Relaxed crystal structures

AgTiF6 (C2), relaxed in r2SCAN+U:
{"group": "C2", "cell": {"a": 8.821, "b": 5.148, "c": 10.362, "beta": 103.87}, "sites": [["Ag", "4c", 0.888, 0, 0.1139], ["Ti", "4c", 0.1331, 0.4473, 0.3765], ["F", "2a", 0, 0.2398, 0], ["F", "4c", 0.3251, 0.2662, -0.0441], ["F", "4c", 0.7613, 0.8336, 0.2772], ["F", "4c", 0.9659, 0.2583, 0.287], ["F", "4c", 0.0781, 0.7406, 0.2884], ["F", "2b", 0, 0.529, 0.5], ["F", "4c", 0.2948, 0.6424, 0.502]]}

Ag3Ti2F14 (P-1), relaxed in r2SCAN+U:
{"group": "P-1", "cell": {"a": 7.713, "b": 7.561, "c": 7.606, "alpha": 117.41, "beta": 115.32, "gamma": 89.63}, "sites": [["Ti", "1a", 0, 0, 0], ["Ti", "1b", 0, 0, 0.5], ["Ag", "1e", 0.5, 0.5, 0], ["Ag", "1d", 0.5, 0, 0], ["Ag", "1c", 0, 0.5, 0], ["F", "2i", 0.9867, 0.2695, 0.0999], ["F", "2i", 0.2673, 0.0759, 0.0998], ["F", "2i", 0.2975, 0.5303, 0.1101], ["F", "2i", 0.5999, 0.3043, 0.1168], ["F", "2i", 0.059, 0.0411, 0.2922], ["F", "2i", 0.7344, 0.9247, 0.2982], ["F", "2i", 0.0153, 0.7322, 0.3595]]}

Ag2TiF7 (P21), relaxed in r2SCAN+U:
{"group": "P2_1", "cell": {"a": 9.194, "b": 5.321, "c": 5.708, "beta": 89.8}, "sites": [["Ag", "2a", 0.4952, 0.25, 0.2411], ["Ag", "2a", 0.2602, 0.2799, 0.6614], ["Ti", "2a", 0.1241, 0.808, 0.1496], ["F", "2a", 0.0183, 0.1183, 0.0387], ["F", "2a", 0.987, 0.8068, 0.3841], ["F", "2a", 0.2355, 0.8537, 0.8759], ["F", "2a", 0.2506, 0.0012, 0.3191], ["F", "2a", 0.206, 0.5156, 0.2301], ["F", "2a", 0.4671, 0.5707, 0.4429], ["F", "2a", 0.4414, 0.4084, 0.9182]]}

Cu2TiF7 (P21), relaxed in r2SCAN+U:
{"group": "P2_1", "cell": {"a": 8.699, "b": 5.245, "c": 5.527, "beta": 89.2}, "sites": [["Cu", "2a", 0.4966, 0.1646, 0.2367], ["Cu", "2a", 0.3008, 0.2031, 0.6834], ["Ti", "2a", 0.1119, 0.8342, 0.1665], ["F", "2a", 0.0158, 0.1668, 0.0713], ["F", "2a", 0.9449, 0.8096, 0.3682], ["F", "2a", 0.2462, 0.9052, 0.8946], ["F", "2a", 0.2439, 0.0135, 0.367], ["F", "2a", 0.1991, 0.5415, 0.2339], ["F", "2a", 0.4465, 0.4249, 0.4878], ["F", "2a", 0.4337, 0.3527, 0.9465]]}
